Relaxed structures: Li2ReI6

In Li2ReI6, a fraction x of the Li atoms was replaced by Na. Every composition used one cell of 9 atoms with 2 of these sites, and the atoms and the lattice relaxed.

NaLiReI6 (P312), spin-polarized, not the ground state, relaxed in rVV10:
{"group": "P312", "cell": {"a": 7.322, "c": 6.76}, "sites": [["I", "6l", 0.3141, 0.0154, 0.244], ["Li", "1e", "2/3", "1/3", 0], ["Na", "1c", "1/3", "2/3", 0], ["Re", "1a", 0, 0, 0]]}

Na2ReI6 (P-31m), spin-polarized, not the ground state, relaxed in rVV10:
{"group": "P-31m", "cell": {"a": 7.544, "c": 6.771}, "sites": [["I", "6k", 0, 0.2968, 0.2454], ["Na", "2c", "1/3", "2/3", 0], ["Re", "1a", 0, 0, 0]]}
